Relaxed structures: P21/c La2SiO5(10-1) on I4/mmm K2HgO2(101)

2 cells of La2SiO5(10-1) on 5 of K2HgO2(101), with [111] along [1-5-1]; the film is strained by −0.4% and −3.3% in the plane and +1.6% along its normal. The learned potential PET-MAD placed the film on the substrate, for up to three pairs of terminations. DFT then relaxed up to 6 Å on each side of the interface, with the rest of the substrate held and the rest of the film rigid, and the same atoms of each slab alone.

The interface (25 Hg, 50 K, 48 La, 170 O and 24 Si atoms), relaxed in r2SCAN+rVV10:
317
Lattice="-9.6399 -7.2549 0 9.6399 -7.2549 0 0 0 50.4" pbc="T T F"
K -5.792 -7.337 6.639
K -1.936 -7.337 6.639
K 1.92 -7.337 6.639
K 5.776 -7.337 6.639
K -0.008 -0.082 6.639
O 0.006 -12.246 7.447
O -5.778 -4.991 7.447
O -1.922 -4.991 7.447
O 1.934 -4.991 7.447
O 5.79 -4.991 7.447
Hg -3.854 -10.325 7.742
Hg 0.002 -10.325 7.742
Hg 3.858 -10.325 7.742
Hg -1.926 -3.07 7.742
Hg 1.93 -3.07 7.742
O -7.721 -8.368 8.114
O -3.865 -8.368 8.114
O -0.009 -8.368 8.114
O 3.847 -8.368 8.114
O 7.703 -8.368 8.114
K -7.71 -5.863 9.063
K -3.854 -5.863 9.063
K 0.002 -5.863 9.063
K 3.858 -5.863 9.063
K 7.714 -5.863 9.063
K -5.785 -8.596 10.241
K -1.929 -8.596 10.241
K 1.927 -8.596 10.241
K 5.782 -8.596 10.241
K -0.001 -1.341 10.241
O -0.003 -13.348 11.014
O -5.786 -6.093 11.014
O -1.93 -6.093 11.014
O 1.925 -6.093 11.014
O 5.781 -6.093 11.014
Hg -3.856 -11.436 11.501
Hg 0 -11.436 11.501
Hg 3.856 -11.436 11.501
Hg -1.928 -4.181 11.501
Hg 1.928 -4.181 11.501
O -3.856 -9.521 12.029
O 0 -9.521 12.029
O 3.856 -9.521 12.029
O -1.928 -2.266 12.029
O 1.928 -2.266 12.029
K -7.712 -6.985 12.728
K -3.856 -6.985 12.728
K 0 -6.985 12.728
K 3.856 -6.985 12.728
K 7.712 -6.985 12.728
K -5.784 -9.656 13.991
K -1.928 -9.656 13.991
K 1.928 -9.656 13.991
K 5.784 -9.656 13.991
K 0 -2.401 13.991
O 0 -14.375 14.69
O -5.784 -7.12 14.69
O -1.928 -7.12 14.69
O 1.928 -7.12 14.69
O 5.784 -7.12 14.69
Hg 0 -12.46 15.218
Hg -5.784 -5.205 15.218
Hg -1.928 -5.205 15.218
Hg 1.928 -5.205 15.218
Hg 5.784 -5.205 15.218
O -3.856 -10.546 15.746
O 0 -10.546 15.746
O 3.856 -10.546 15.746
O -1.928 -3.291 15.746
O 1.928 -3.291 15.746
K -7.712 -8.01 16.445
K -3.856 -8.01 16.445
K 0 -8.01 16.445
K 3.856 -8.01 16.445
K 7.712 -8.01 16.445
K -1.928 -10.681 17.709
K 1.928 -10.681 17.709
K -3.856 -3.426 17.709
K 0 -3.426 17.709
K 3.856 -3.426 17.709
O -5.784 -8.145 18.408
O -1.928 -8.145 18.408
O 1.928 -8.145 18.408
O 5.784 -8.145 18.408
O 0 -0.89 18.408
Hg 0.028 -13.49 18.908
Hg 5.742 -6.256 18.935
Hg -5.777 -6.255 18.972
Hg -1.927 -6.266 18.98
Hg 1.945 -6.265 18.985
O 0.034 -11.582 19.392
O -5.755 -4.364 19.543
O 5.705 -4.369 19.487
O -1.912 -4.391 19.576
O 1.954 -4.39 19.594
K -3.899 -9.042 20.09
K -1.911 -1.845 20.116
K 1.955 -1.775 20.138
K -0.003 -9.055 20.174
K 3.845 -9.039 20.16
K -1.939 -11.907 21.339
K 1.953 -11.672 21.483
K 0.032 -4.664 21.527
K 3.899 -4.53 21.49
K -3.877 -4.573 21.554
O -2.007 -9.401 21.927
O -5.74 -8.783 22.035
O 0.006 -2.132 22.029
O 5.826 -9.238 22.058
O 1.812 -8.915 22.219
Hg 0.009 -0.184 22.443
Hg -2.123 -7.57 22.633
O 0.065 -12.786 22.738
Hg 5.923 -7.365 22.679
Hg -5.838 -6.999 22.924
Hg 2.05 -7.096 22.958
O -2.31 -5.798 23.468
O 6.075 -5.558 23.479
K -0.262 -10.415 23.642
K -4.013 -10.112 23.564
O 2.313 -5.24 23.614
K 2.051 -2.614 23.594
K 3.803 -9.774 23.656
O -5.989 -5.151 23.739
K -1.745 -3.026 23.665
O -4.452 -7.808 25.039
O 4.289 -7.263 25.219
O -5.753 -10.019 25.554
O -1.482 -12.015 25.805
O 1.013 -10.987 25.755
O 8 -8.436 25.805
La 6.566 -6.508 25.808
O -1.455 -4.527 25.78
O 1.012 -3.395 25.784
O -1.379 -8.537 25.918
La -2.679 -6.539 25.87
La -6.548 -5.013 26.034
La 3.043 -4.977 26.011
Si -5.503 -8.505 26.096
O 3.244 -9.585 26.155
O -6.854 -7.585 26.222
Si 3.88 -8.151 26.532
Si -0.084 -11.832 26.613
Si -0.059 -4.318 26.59
La 0.513 -1.199 26.785
La -2.859 -10.183 26.86
La 0.77 -8.784 26.878
O -4.292 -4.858 26.873
La -2.901 -2.905 26.901
O 0.631 -5.697 27.042
O 5.357 -4.868 26.96
O 0.666 -13.183 27.103
O 2.768 -7.255 27.329
O 5.257 -8.318 27.395
O -4.665 -8.583 27.506
O -0.508 -10.763 27.794
O -0.57 -3.29 27.778
O 2.895 -11.741 28.541
O 2.886 -4.32 28.469
O -0.458 -7.816 28.876
O -2.866 -6.605 28.856
O -0.539 -0.535 28.875
O 6.722 -6.521 28.98
O 1.753 -1.857 29.044
O 1.67 -9.326 29.119
O -2.983 -10.289 29.153
O -3.058 -3.03 29.186
La 1.585 -6.376 29.39
La -4.464 -4.902 29.445
La 5.119 -4.843 29.422
La -8.068 -6.467 29.498
Si 2.402 -3.227 29.603
Si 2.426 -10.629 29.672
Si -1.539 -6.938 29.741
Si 8.07 -6.898 29.779
La -4.341 -8.46 29.917
La 5.283 -8.412 29.943
La -0.746 -10.089 30.074
La -0.78 -2.812 30.072
O -5.835 -6.652 30.301
O 3.791 -6.618 30.314
O -0.815 -5.625 30.335
O -0.766 -12.892 30.373
O 3.785 -10.26 30.497
O 1.337 -4.098 30.499
O 3.734 -2.96 30.522
O 1.413 -11.48 30.628
O -2.049 -8.021 30.883
O 7.591 -8.021 30.883
O -8.272 -7.027 31.818
O 1.368 -7.027 31.818
O -2.037 -10.792 32.089
O -4.329 -4.918 32.121
O 5.311 -4.918 32.121
O -2.037 -3.537 32.089
O 0.257 -9.472 32.316
O 0.257 -2.217 32.316
O -4.502 -8.439 32.366
O 5.138 -8.439 32.366
La 0.145 -12.203 32.687
La 0.145 -4.948 32.687
La -5.946 -6.62 32.768
La 3.694 -6.62 32.768
Si 0.907 -8.145 32.931
Si 0.907 -0.89 32.931
Si -3.025 -11.722 32.992
Si -3.025 -4.467 32.992
La 3.788 -10.241 33.149
La 3.788 -2.986 33.149
La -2.28 -8.58 33.254
La 7.36 -8.58 33.254
O 2.371 -12.064 33.575
O -2.19 -5.689 33.607
O 7.45 -5.689 33.607
O 2.371 -4.809 33.575
O -7.372 -8.441 33.79
O 2.268 -8.441 33.79
O -0.151 -7.338 33.871
O 9.489 -7.338 33.871
O -3.618 -10.685 34.113
O -3.618 -3.43 34.113
O 0.022 -11.62 35.056
O 0.022 -4.365 35.056
O -3.449 -7.712 35.302
O 6.191 -7.712 35.302
O -5.867 -6.608 35.378
O 3.773 -6.608 35.378
O 3.675 -10.235 35.598
O -1.415 -9.369 35.557
O 3.675 -2.981 35.598
O -1.415 -2.114 35.557
La -1.32 -6.473 35.915
La 8.32 -6.473 35.915
La 2.258 -12.062 36.019
La 2.258 -4.807 36.019
Si -0.574 -10.584 36.177
Si -4.507 -6.904 36.24
Si 5.133 -6.904 36.24
Si -0.574 -3.329 36.177
La -7.292 -8.429 36.398
La 2.348 -8.429 36.398
La -3.745 -10.099 36.482
La -3.745 -2.844 36.482
O -8.738 -6.609 36.803
O 0.902 -6.609 36.803
O -3.854 -5.577 36.853
O 5.786 -5.577 36.853
O 0.729 -10.124 37.044
O 0.729 -2.869 37.044
O -1.554 -11.516 37.085
O -1.554 -4.261 37.085
O -4.969 -8.021 37.354
O 4.671 -8.021 37.354
O -1.552 -7.027 38.288
O 8.088 -7.027 38.288
O 2.39 -12.173 38.592
O 4.682 -10.792 38.56
O 2.39 -4.918 38.592
O 4.682 -3.537 38.56
O -2.744 -9.425 38.813
O -7.428 -8.434 38.833
O 2.212 -8.434 38.833
O -2.744 -2.17 38.813
La -2.818 -12.199 39.133
La -2.818 -4.944 39.133
La 0.763 -13.88 39.234
La 0.763 -6.625 39.234
Si -2.044 -8.118 39.415
Si 7.596 -8.118 39.415
Si -5.942 -4.476 39.452
Si 3.698 -4.476 39.452
La 0.882 -10.239 39.633
La 0.882 -2.984 39.633
La -5.189 -8.541 39.754
La 4.451 -8.541 39.754
O -0.577 -12.048 40.011
O -5.168 -5.746 40.045
O 4.472 -5.746 40.045
O -0.577 -4.793 40.011
O -0.691 -8.489 40.265
O -3.076 -7.241 40.313
O 6.564 -7.241 40.313
O -0.691 -1.235 40.265
O 3.148 -10.675 40.587
O 3.148 -3.42 40.587
O -3.028 -11.595 41.468
O -3.028 -4.34 41.468
O 0.823 -13.858 41.781
O -6.39 -7.796 41.754
O 3.25 -7.796 41.754
O 0.823 -6.603 41.781
O 0.772 -10.307 42.082
O -4.239 -9.195 42.083
O 5.401 -9.195 42.083
O 0.772 -3.052 42.082
La -0.776 -12.093 42.367
La -4.288 -6.33 42.405
La 5.352 -6.33 42.405
La -0.776 -4.838 42.367
Si -3.468 -10.493 42.64
Si -3.468 -3.238 42.64
Si -7.466 -6.957 42.661
Si 2.174 -6.957 42.661
La -0.595 -8.409 42.828
La -0.595 -1.155 42.828
La 2.988 -10.225 42.896
La 2.988 -2.97 42.896
O -2.061 -6.636 43.108
O 7.579 -6.636 43.108
O -6.758 -5.588 43.132
O 2.882 -5.588 43.132
O -2.037 -10.192 43.354
O -2.038 -2.937 43.354
O -4.541 -4.093 43.503
O 5.099 -4.093 43.503
O -7.986 -8.075 43.743
O 1.653 -8.075 43.743

The strained slab of P21/c La2SiO5(10-1) alone (48 La, 120 O and 24 Si atoms), relaxed in r2SCAN+rVV10:
192
Lattice="-9.6399 -7.2549 0 9.6399 -7.2549 0 0 0 32" pbc="T T F"
O -5.192 -6.983 6.831
O 4.446 -6.983 6.831
O 0.985 -10.976 7.084
O 0.984 -3.718 7.083
O -1.53 -12.106 7.221
O -1.53 -4.851 7.223
O -6.447 -9.458 7.436
O 3.192 -9.457 7.436
O -1.5 -8.421 7.491
O -1.501 -1.165 7.49
La 3.081 -12.11 7.685
La 3.08 -4.852 7.685
La -2.956 -6.646 7.766
La 6.683 -6.646 7.766
Si -0.094 -11.827 7.947
Si -5.734 -8.094 7.915
Si 3.905 -8.094 7.915
Si -0.094 -4.569 7.947
La -2.777 -10.221 8.236
La 0.742 -8.739 8.185
La -2.777 -2.965 8.236
La 0.741 -1.48 8.185
O 0.657 -13.148 8.481
O 0.658 -5.889 8.483
O -4.337 -4.739 8.492
O 5.303 -4.739 8.492
O -4.39 -8.453 8.81
O 5.248 -8.453 8.809
O -6.811 -7.235 8.806
O 2.827 -7.236 8.806
O -0.514 -10.729 9.131
O -0.514 -3.471 9.13
O 2.903 -11.652 9.986
O 2.904 -4.396 9.986
O -0.477 -7.828 10.31
O -2.866 -6.57 10.309
O 6.774 -6.57 10.309
O -0.477 -0.573 10.31
O 1.659 -9.272 10.54
O 1.66 -2.015 10.54
O -2.985 -10.276 10.577
O -2.986 -3.021 10.577
La -8.027 -6.498 10.838
La 1.612 -6.497 10.837
La -4.454 -4.827 10.955
La 5.186 -4.827 10.955
Si 2.398 -10.57 11.123
Si 2.398 -3.314 11.123
Si -1.524 -6.935 11.183
Si 8.116 -6.935 11.183
La -4.33 -8.439 11.354
La 5.31 -8.439 11.353
La -0.745 -10.096 11.464
La -0.745 -2.84 11.465
O -0.814 -12.876 11.77
O -5.79 -6.64 11.753
O 3.85 -6.639 11.753
O -0.814 -5.621 11.77
O 1.385 -11.457 12.033
O 3.759 -10.218 11.96
O 1.385 -4.201 12.033
O 3.759 -2.962 11.961
O -2.048 -8.024 12.305
O 7.592 -8.024 12.305
O -8.271 -7.031 13.24
O 1.369 -7.031 13.24
O -2.036 -10.795 13.512
O -4.329 -4.922 13.543
O 5.311 -4.922 13.543
O -2.036 -3.54 13.512
O 0.258 -9.475 13.739
O 0.258 -2.22 13.739
O -4.501 -8.442 13.788
O 5.139 -8.442 13.788
La 0.146 -12.206 14.109
La 0.146 -4.952 14.109
La -5.945 -6.623 14.191
La 3.695 -6.623 14.191
Si -3.024 -11.726 14.414
Si 0.908 -8.148 14.354
Si -3.024 -4.471 14.414
Si 0.908 -0.893 14.354
La 3.789 -10.245 14.571
La 3.789 -2.99 14.571
La -2.279 -8.584 14.676
La 7.361 -8.584 14.676
O 2.372 -12.067 14.998
O -2.189 -5.692 15.029
O 7.451 -5.692 15.029
O 2.372 -4.813 14.998
O -7.371 -8.444 15.212
O 2.269 -8.444 15.212
O -0.15 -7.342 15.293
O 9.49 -7.342 15.293
O -3.617 -10.689 15.535
O -3.617 -3.434 15.535
O 0.023 -11.624 16.479
O 0.023 -4.369 16.479
O -3.448 -7.715 16.725
O 6.192 -7.716 16.725
O -5.866 -6.612 16.8
O 3.774 -6.612 16.8
O 3.676 -10.239 17.02
O -1.415 -9.373 16.979
O 3.676 -2.984 17.02
O -1.415 -2.118 16.979
La -1.319 -6.476 17.338
La 8.321 -6.476 17.338
La 2.259 -12.066 17.441
La 2.259 -4.811 17.441
Si -0.573 -10.588 17.599
Si -0.573 -3.333 17.599
Si -4.506 -6.907 17.662
Si 5.134 -6.908 17.662
La -7.291 -8.433 17.82
La 2.349 -8.433 17.82
La -3.744 -10.102 17.905
La -3.744 -2.847 17.905
O -8.737 -6.612 18.226
O 0.903 -6.612 18.226
O -3.853 -5.581 18.276
O 5.787 -5.581 18.276
O -1.553 -11.52 18.507
O 0.73 -10.128 18.466
O -1.553 -4.265 18.507
O 0.73 -2.873 18.466
O -4.968 -8.024 18.776
O 4.672 -8.024 18.776
O -1.551 -7.031 19.711
O 8.089 -7.031 19.711
O 2.391 -12.177 20.014
O 4.683 -10.795 19.982
O 2.391 -4.922 20.014
O 4.683 -3.54 19.982
O -2.743 -9.429 20.235
O -2.743 -2.174 20.235
O -7.427 -8.438 20.255
O 2.213 -8.438 20.255
La -2.817 -12.203 20.555
La -2.817 -4.948 20.555
La 0.763 -13.884 20.656
La 0.763 -6.629 20.656
Si -2.043 -8.122 20.837
Si 7.597 -8.122 20.837
Si -5.942 -4.48 20.875
Si 3.698 -4.48 20.875
La 0.883 -10.242 21.055
La 0.883 -2.987 21.055
La -5.188 -8.545 21.176
La 4.452 -8.545 21.176
O -0.576 -12.052 21.433
O -0.576 -4.797 21.433
O -5.167 -5.749 21.468
O 4.473 -5.749 21.468
O -0.69 -8.493 21.687
O -3.075 -7.245 21.736
O 6.565 -7.245 21.736
O -0.69 -1.238 21.687
O 3.149 -10.678 22.009
O 3.149 -3.423 22.009
O -3.027 -11.598 22.89
O -3.027 -4.343 22.89
O 0.824 -13.862 23.204
O -6.389 -7.8 23.177
O 3.251 -7.8 23.177
O 0.824 -6.607 23.204
O 0.773 -10.311 23.505
O -4.238 -9.199 23.506
O 5.402 -9.199 23.506
O 0.773 -3.056 23.505
La -0.775 -12.097 23.789
La -4.287 -6.334 23.827
La 5.353 -6.334 23.827
La -0.775 -4.842 23.789
Si -3.467 -10.497 24.062
Si -7.465 -6.961 24.083
Si 2.175 -6.96 24.083
Si -3.467 -3.242 24.062
La -0.594 -8.413 24.25
La -0.594 -1.158 24.25
La 2.989 -10.228 24.319
La 2.989 -2.973 24.319
O -2.06 -6.64 24.53
O 7.58 -6.64 24.53
O -6.757 -5.591 24.555
O 2.883 -5.592 24.555
O -2.037 -10.195 24.776
O -2.037 -2.941 24.776
O -4.54 -4.097 24.926
O 5.1 -4.097 24.926
O -7.986 -8.079 25.166
O 1.654 -8.079 25.166
